Relaxed structures from a DFT study of SiCl2SiCl3 adsorbed on Si-terminated TiSi(210) (axes b < c < a)

They can include metastable forms and reference structures, such as a clean host or a free molecule. Learned potentials proposed many of the starting structures, and made any amorphous part.

A slab (Cl5Si34Ti32), relaxed in rev-vdW-DF2 with the first 36 atoms held:
71
Lattice="10.9641 0 0 -4.5495 8.8918 0 0 0 27.5" pbc="T T F"
Si -0.157 1.901 6
Si 4.657 3.206 6
Si -2.432 6.347 6
Si 2.382 7.652 6
Ti 2.087 3.151 6.142
Ti 6.984 4.295 6.142
Ti -0.188 7.597 6.142
Ti 4.709 8.741 6.142
Ti 1.447 0.019 6.636
Ti 6.344 1.162 6.636
Ti -0.828 4.465 6.636
Ti 4.069 5.608 6.636
Si 3.774 1.107 6.778
Si 8.588 2.413 6.778
Si 1.499 5.553 6.778
Si 6.313 6.859 6.778
Si 8.401 0.67 8.426
Si 2.251 1.975 8.426
Si 6.126 5.116 8.426
Si -0.024 6.421 8.426
Ti -0.319 1.92 8.568
Ti 4.578 3.064 8.568
Ti -2.594 6.366 8.568
Ti 2.303 7.51 8.568
Ti 7.73 3.234 9.062
Ti 1.663 4.377 9.062
Ti 5.455 7.68 9.062
Ti -0.612 8.823 9.062
Si 6.182 1.181 9.204
Si -0.907 4.322 9.204
Si 3.907 5.627 9.204
Si -3.182 8.768 9.204
Si -0.155 0.744 10.852
Si 3.72 3.885 10.852
Si -2.43 5.19 10.852
Si 1.445 8.331 10.852
Ti 8.238 0.702 11.024
Ti 2.167 1.827 11.029
Ti 5.962 5.124 11.045
Ti -0.104 6.283 11.036
Ti 5.334 2.016 11.519
Ti -0.739 3.147 11.496
Ti 3.049 6.441 11.49
Ti -3.005 7.587 11.489
Si 1.519 4.355 11.617
Si 5.368 7.556 11.641
Si 7.642 3.127 11.694
Si -0.759 8.822 11.656
Ti -0.236 0.635 13.322
Ti 3.6 3.949 13.349
Ti -2.478 5.112 13.357
Ti 1.306 8.381 13.353
Si 3.855 8.354 13.371
Si 1.324 2.735 13.49
Si -0.948 7.184 13.515
Si 6.191 3.95 13.554
Ti 0.669 5.283 13.76
Ti 2.937 0.84 13.908
Ti 5.577 6.404 13.924
Ti 7.917 1.881 13.969
Si -0.902 3.246 14.133
Si -3.184 7.628 14.108
Si 5.243 1.871 14.179
Si 2.924 6.314 14.153
Si 10.153 0.289 15.664
Cl 2.698 1.016 16.544
Cl 8.23 1.14 16.451
Cl 5.334 7.123 16.476
Si 0.691 1.152 17.322
Cl 0.423 3.175 17.636
Cl 0.806 0.217 19.153

A slab (Cl5Si34Ti32), relaxed in rev-vdW-DF2 with the first 36 atoms held:
71
Lattice="10.9641 0 0 -4.5495 8.8918 0 0 0 27.5" pbc="T T F"
Si -0.157 1.901 6
Si 4.657 3.206 6
Si -2.432 6.347 6
Si 2.382 7.652 6
Ti 2.087 3.151 6.142
Ti 6.984 4.295 6.142
Ti -0.188 7.597 6.142
Ti 4.709 8.741 6.142
Ti 1.447 0.019 6.636
Ti 6.344 1.162 6.636
Ti -0.828 4.465 6.636
Ti 4.069 5.608 6.636
Si 3.774 1.107 6.778
Si 8.588 2.413 6.778
Si 1.499 5.553 6.778
Si 6.313 6.859 6.778
Si 8.401 0.67 8.426
Si 2.251 1.975 8.426
Si 6.126 5.116 8.426
Si -0.024 6.421 8.426
Ti -0.319 1.92 8.568
Ti 4.578 3.064 8.568
Ti -2.594 6.366 8.568
Ti 2.303 7.51 8.568
Ti 7.73 3.234 9.062
Ti 1.663 4.377 9.062
Ti 5.455 7.68 9.062
Ti -0.612 8.823 9.062
Si 6.182 1.181 9.204
Si -0.907 4.322 9.204
Si 3.907 5.627 9.204
Si -3.182 8.768 9.204
Si -0.155 0.744 10.852
Si 3.72 3.885 10.852
Si -2.43 5.19 10.852
Si 1.445 8.331 10.852
Ti 8.234 0.683 11.04
Ti 2.175 1.835 11.035
Ti 5.961 5.137 11.034
Ti -0.107 6.27 11.027
Ti -0.726 3.138 11.446
Ti 5.326 2.003 11.512
Ti 3.055 6.461 11.52
Ti -3.012 7.589 11.494
Si -0.753 8.801 11.617
Si 7.636 3.117 11.66
Si 1.517 4.381 11.67
Si 5.361 7.572 11.675
Ti -0.184 0.641 13.341
Ti -2.487 5.076 13.328
Ti 3.6 3.943 13.358
Ti 1.32 8.397 13.357
Si 1.36 2.724 13.514
Si 6.163 3.936 13.473
Si -0.946 7.175 13.485
Si 3.909 8.395 13.535
Ti 2.96 0.824 13.768
Ti 7.858 1.946 13.943
Ti 5.612 6.365 13.935
Si -0.891 3.112 13.982
Ti 0.637 5.253 13.955
Si -3.172 7.665 14.131
Si 5.217 1.877 14.194
Si 2.931 6.319 14.182
Si -2.252 4.735 15.744
Cl 8.065 2.717 16.521
Cl -0.184 5.098 16.535
Cl 5.502 6.074 16.517
Si 7.475 5.929 17.413
Cl -2.868 7.871 17.725
Cl 7.089 5.094 19.255

A slab (Cl5Si34Ti32), relaxed in rev-vdW-DF2 with the first 36 atoms held:
71
Lattice="10.9641 0 0 -4.5495 8.8918 0 0 0 27.5" pbc="T T F"
Si -0.157 1.901 6
Si 4.657 3.206 6
Si -2.432 6.347 6
Si 2.382 7.652 6
Ti 2.087 3.151 6.142
Ti 6.984 4.295 6.142
Ti -0.188 7.597 6.142
Ti 4.709 8.741 6.142
Ti 1.447 0.019 6.636
Ti 6.344 1.162 6.636
Ti -0.828 4.465 6.636
Ti 4.069 5.608 6.636
Si 3.774 1.107 6.778
Si 8.588 2.413 6.778
Si 1.499 5.553 6.778
Si 6.313 6.859 6.778
Si 8.401 0.67 8.426
Si 2.251 1.975 8.426
Si 6.126 5.116 8.426
Si -0.024 6.421 8.426
Ti -0.319 1.92 8.568
Ti 4.578 3.064 8.568
Ti -2.594 6.366 8.568
Ti 2.303 7.51 8.568
Ti 7.73 3.234 9.062
Ti 1.663 4.377 9.062
Ti 5.455 7.68 9.062
Ti -0.612 8.823 9.062
Si 6.182 1.181 9.204
Si -0.907 4.322 9.204
Si 3.907 5.627 9.204
Si -3.182 8.768 9.204
Si -0.155 0.744 10.852
Si 3.72 3.885 10.852
Si -2.43 5.19 10.852
Si 1.445 8.331 10.852
Ti 8.237 0.678 11.041
Ti 2.163 1.841 11.032
Ti 5.958 5.141 11.029
Ti -0.11 6.275 11.03
Ti 5.327 2.006 11.49
Ti -0.733 3.14 11.476
Ti 3.055 6.457 11.518
Ti -3.013 7.588 11.486
Si 7.639 3.115 11.646
Si -0.758 8.822 11.602
Si 1.513 4.376 11.663
Si 5.362 7.569 11.681
Ti -0.207 0.648 13.349
Ti 3.595 3.93 13.345
Ti 1.327 8.39 13.348
Si 6.175 3.918 13.437
Ti -2.447 5.104 13.362
Si -0.939 7.223 13.442
Si 1.318 2.737 13.518
Si 3.915 8.382 13.551
Ti 2.926 0.829 13.76
Ti 7.828 1.929 13.898
Ti 0.638 5.271 13.915
Ti 5.607 6.317 13.935
Si 5.184 1.86 14.134
Si -0.942 3.123 14.074
Si -3.213 7.68 14.104
Si 2.958 6.304 14.185
Si -1.774 5.615 15.734
Cl 0.28 5.099 16.454
Cl 7.514 2.32 16.556
Cl 5.771 5.317 16.559
Cl -1.916 7.342 16.997
Si 7.65 4.398 17.084
Cl 7.605 4.34 19.142

A slab (Cl5Si34Ti32), relaxed in rev-vdW-DF2 with the first 36 atoms held:
71
Lattice="10.9641 0 0 -4.5495 8.8918 0 0 0 27.5" pbc="T T F"
Si -0.157 1.901 6
Si 4.657 3.206 6
Si -2.432 6.347 6
Si 2.382 7.652 6
Ti 2.087 3.151 6.142
Ti 6.984 4.295 6.142
Ti -0.188 7.597 6.142
Ti 4.709 8.741 6.142
Ti 1.447 0.019 6.636
Ti 6.344 1.162 6.636
Ti -0.828 4.465 6.636
Ti 4.069 5.608 6.636
Si 3.774 1.107 6.778
Si 8.588 2.413 6.778
Si 1.499 5.553 6.778
Si 6.313 6.859 6.778
Si 8.401 0.67 8.426
Si 2.251 1.975 8.426
Si 6.126 5.116 8.426
Si -0.024 6.421 8.426
Ti -0.319 1.92 8.568
Ti 4.578 3.064 8.568
Ti -2.594 6.366 8.568
Ti 2.303 7.51 8.568
Ti 7.73 3.234 9.062
Ti 1.663 4.377 9.062
Ti 5.455 7.68 9.062
Ti -0.612 8.823 9.062
Si 6.182 1.181 9.204
Si -0.907 4.322 9.204
Si 3.907 5.627 9.204
Si -3.182 8.768 9.204
Si -0.155 0.744 10.852
Si 3.72 3.885 10.852
Si -2.43 5.19 10.852
Si 1.445 8.331 10.852
Ti 8.237 0.685 11.026
Ti 2.175 1.825 11.032
Ti 5.956 5.133 11.034
Ti -0.109 6.278 11.046
Ti 5.324 2 11.49
Ti -0.741 3.145 11.488
Ti 3.047 6.457 11.489
Ti -3.01 7.592 11.511
Si 7.628 3.128 11.616
Si 5.357 7.571 11.627
Si 1.52 4.366 11.653
Si -0.756 8.81 11.684
Ti -0.2 0.607 13.347
Ti -2.467 5.056 13.348
Ti 1.346 8.315 13.346
Si 1.292 2.705 13.447
Ti 3.602 3.878 13.376
Si 6.209 3.899 13.511
Si -0.959 7.159 13.528
Si 3.923 8.343 13.521
Ti 7.886 1.881 13.748
Ti 5.601 6.324 13.774
Ti 0.666 5.257 13.898
Ti 2.951 0.849 13.976
Si 5.335 1.773 14.101
Si -0.934 3.125 14.141
Si 2.986 6.266 14.139
Si -3.205 7.584 14.179
Si 3.562 3.354 15.849
Cl 2.673 1.326 16.416
Cl 0.379 5.246 16.481
Cl 5.237 3.322 17.161
Si 2.254 4.652 17.375
Cl 3.197 6.449 17.764
Cl 1.676 3.82 19.164

A slab (Cl5Si34Ti32), relaxed in rev-vdW-DF2 with the first 36 atoms held:
71
Lattice="10.9641 0 0 -4.5495 8.8918 0 0 0 27.5" pbc="T T F"
Si -0.157 1.901 6
Si 4.657 3.206 6
Si -2.432 6.347 6
Si 2.382 7.652 6
Ti 2.087 3.151 6.142
Ti 6.984 4.295 6.142
Ti -0.188 7.597 6.142
Ti 4.709 8.741 6.142
Ti 1.447 0.019 6.636
Ti 6.344 1.162 6.636
Ti -0.828 4.465 6.636
Ti 4.069 5.608 6.636
Si 3.774 1.107 6.778
Si 8.588 2.413 6.778
Si 1.499 5.553 6.778
Si 6.313 6.859 6.778
Si 8.401 0.67 8.426
Si 2.251 1.975 8.426
Si 6.126 5.116 8.426
Si -0.024 6.421 8.426
Ti -0.319 1.92 8.568
Ti 4.578 3.064 8.568
Ti -2.594 6.366 8.568
Ti 2.303 7.51 8.568
Ti 7.73 3.234 9.062
Ti 1.663 4.377 9.062
Ti 5.455 7.68 9.062
Ti -0.612 8.823 9.062
Si 6.182 1.181 9.204
Si -0.907 4.322 9.204
Si 3.907 5.627 9.204
Si -3.182 8.768 9.204
Si -0.155 0.744 10.852
Si 3.72 3.885 10.852
Si -2.43 5.19 10.852
Si 1.445 8.331 10.852
Ti 8.234 0.688 11.043
Ti 2.171 1.832 11.027
Ti 5.959 5.142 11.031
Ti -0.108 6.272 11.033
Ti 5.326 2.003 11.492
Ti -0.739 3.138 11.493
Ti 3.053 6.451 11.508
Ti -3.018 7.593 11.488
Si 1.517 4.359 11.623
Si -0.757 8.8 11.615
Si 7.635 3.128 11.658
Si 5.36 7.572 11.678
Ti -0.227 0.676 13.343
Ti 3.575 3.933 13.347
Ti 1.312 8.378 13.346
Ti -2.534 5.095 13.395
Si 1.304 2.745 13.517
Si 6.141 3.907 13.455
Si -0.963 7.191 13.514
Si 3.898 8.369 13.507
Ti 2.94 0.85 13.748
Ti 0.654 5.287 13.774
Ti 7.867 1.897 13.887
Ti 5.626 6.354 13.961
Si -0.928 3.222 14.143
Si -3.187 7.738 14.102
Si 5.207 1.856 14.158
Si 2.929 6.306 14.17
Si 7.817 5.215 15.862
Cl 8.041 1.541 16.449
Cl 5.764 6.162 16.404
Cl -1.964 6.319 17.225
Si 7.254 3.352 17.319
Cl 5.257 2.921 17.623
Cl 8.157 3.393 19.165
